Relaxed structures from a DFT study of anatase TiO2; (100) film at +2% biaxial strain

They can include metastable forms, forms that only their symmetry keeps from distorting, and reference structures, such as a clean host or a free molecule. Many lattices were held, and may come from another functional. Learned potentials proposed many of the starting structures, and made any amorphous part.

A crystal, started in the anatase structure (TiO2), relaxed in PBEsol while clamped as a (100) film:
{"group": "Imma", "cell": {"a": 3.706, "b": 3.845, "c": 9.744}, "sites": [["O", "4e", 0, 0.25, 0.3306], ["O", "4e", 0, 0.25, 0.9201], ["Ti", "4e", 0, 0.25, 0.1211]]}

A crystal, started in the anatase structure (TiO2), relaxed in r2SCAN+rVV10 while clamped as a (100) film:
{"group": "Imma", "cell": {"a": 3.713, "b": 3.85, "c": 9.719}, "sites": [["O", "4e", 0, 0.25, 0.3312], ["O", "4e", 0, 0.25, 0.9197], ["Ti", "4e", 0, 0.25, 0.1212]]}

A crystal, started in the anatase structure (TiO2), relaxed in LDA while clamped as a (100) film:
{"group": "Imma", "cell": {"a": 3.681, "b": 3.817, "c": 9.65}, "sites": [["O", "4e", 0, 0.25, 0.3308], ["O", "4e", 0, 0.25, 0.9195], ["Ti", "4e", 0, 0.25, 0.1212]]}
